Relaxed surfaces of VGa3 (I4/mmm)

Miller indices refer to the conventional cell with roughly a = 3.7 Å, c = 8.5 Å. A slab's termination, or an adsorbate's site, needn't be the most stable one. Unless it was free, the lattice is the bulk crystal's, which may come from another functional.

A (112) slab (21 Ga and 7 V atoms), relaxed in r2SCAN+rVV10:
28
Lattice="4.9349 0 0 0 5.2141 0 0 0 27.8413" pbc="T T F"
Ga 4.86 2.607 6.974
Ga 2.454 1.259 7.158
Ga 2.454 3.955 7.158
V 4.847 0 7.414
Ga 1.033 1.321 9.424
Ga 1.033 3.893 9.424
Ga 3.418 0 9.482
V 3.519 2.607 9.498
V 2.162 0 11.736
Ga 4.633 1.295 11.686
Ga 2.145 2.607 11.684
Ga 4.633 3.919 11.686
Ga 0.803 0 13.921
Ga 3.271 1.307 13.921
V 0.803 2.607 13.921
Ga 3.271 3.907 13.921
V 4.379 0 16.106
Ga 1.908 1.295 16.156
Ga 4.396 2.607 16.157
Ga 1.908 3.919 16.156
V 3.022 2.607 18.343
Ga 3.123 0 18.359
Ga 0.573 1.321 18.417
Ga 0.573 3.893 18.417
V 1.694 0 20.428
Ga 4.087 1.259 20.683
Ga 4.087 3.955 20.683
Ga 1.681 2.607 20.867

A (110) slab (36 Ga and 12 V atoms), relaxed in r2SCAN+rVV10:
48
Lattice="5.2141 0 0 0 8.3801 0 0 0 30.2023" pbc="T T F"
Ga 1.304 6.285 7.459
Ga 3.911 6.285 7.459
Ga 2.607 0.083 8.409
Ga 0 4.107 8.409
V 2.607 4.328 8.722
V 0 8.242 8.722
Ga 1.304 2.095 9.541
Ga 3.911 2.095 9.541
Ga 1.304 6.285 10.001
Ga 3.911 6.285 10.001
Ga 0 0.062 11.22
Ga 2.607 4.128 11.22
V 0 4.204 11.232
V 2.607 8.366 11.232
Ga 1.304 2.095 12.38
Ga 3.911 2.095 12.38
Ga 1.304 6.285 12.554
Ga 3.911 6.285 12.554
Ga 2.607 0.015 13.797
Ga 0 4.175 13.797
V 2.607 4.195 13.816
V 0 8.375 13.816
Ga 1.304 2.095 15.043
Ga 3.911 2.095 15.043
Ga 1.304 6.285 15.16
Ga 3.911 6.285 15.16
V 2.607 0.005 16.386
V 0 4.185 16.386
Ga 2.607 4.205 16.405
Ga 0 8.365 16.405
Ga 1.304 2.095 17.648
Ga 3.911 2.095 17.648
Ga 1.304 6.285 17.822
Ga 3.911 6.285 17.822
V 0 0.014 18.97
V 2.607 4.176 18.97
Ga 0 4.252 18.983
Ga 2.607 8.318 18.983
Ga 1.304 2.095 20.201
Ga 3.911 2.095 20.201
Ga 1.304 6.285 20.661
Ga 3.911 6.285 20.661
V 2.607 0.138 21.481
V 0 4.052 21.481
Ga 2.607 4.273 21.794
Ga 0 8.297 21.794
Ga 1.304 2.095 22.743
Ga 3.911 2.095 22.743

A (001) slab (12 Ga and 4 V atoms), relaxed in r2SCAN+rVV10 with the first 8 atoms held:
16
Lattice="3.6869 0 0 0 3.6869 0 0 0 29.2252" pbc="T T F"
Ga 1.843 0 11.47
Ga 0 1.843 11.47
V 0 0 13.565
Ga 1.843 1.843 13.565
Ga 1.843 0 15.66
Ga 0 1.843 15.66
Ga 0 0 17.755
V 1.843 1.843 17.755
Ga 1.843 0 7.203
Ga 0 1.843 7.203
Ga 0 0 9.281
V 1.843 1.843 9.405
Ga 1.843 0 19.907
Ga 0 1.843 19.907
V 0 0 21.85
Ga 1.843 1.843 22.297

A (101) slab (30 Ga and 10 V atoms), relaxed in r2SCAN+rVV10:
40
Lattice="4.9349 0 0 -2.1804 6.84 0 0 0 31.4337" pbc="T T F"
Ga 1.508 5.308 7.407
Ga 2.687 3.004 7.984
Ga -1.083 6.277 8.027
V 3.444 0.57 9.024
V -0.069 4.036 9.108
Ga 0.945 1.629 9.329
Ga 2.391 4.973 9.857
Ga 3.421 2.553 10.629
Ga -0.128 6.057 10.665
Ga 4.631 0.201 11.429
Ga 1.022 3.473 11.452
V 2.155 1.122 12.397
V -1.399 4.536 12.371
Ga 1.083 5.529 13.127
Ga -0.316 2.107 13.173
Ga 2.15 3.115 14.03
Ga -1.411 6.524 14.029
Ga 3.258 0.662 14.873
Ga -0.288 4.103 14.864
V 0.803 1.664 15.717
V 2.18 5.084 15.717
Ga 3.284 2.665 16.561
Ga -0.286 6.065 16.57
Ga 4.391 0.213 17.404
Ga 0.837 3.644 17.405
Ga 1.922 1.221 18.26
Ga 3.277 4.639 18.306
V -0.549 2.205 19.037
V 0.825 5.632 19.062
Ga 1.911 3.127 20.004
Ga -1.596 6.694 19.982
Ga 3.12 0.775 20.805
Ga -0.446 4.111 20.769
Ga 1.97 5.195 21.576
Ga 0.661 1.699 22.105
V -0.505 6.132 22.325
V 3.097 2.758 22.409
Ga 3.854 0.324 23.45
Ga 0.509 3.89 23.407
Ga 2.852 4.86 24.027
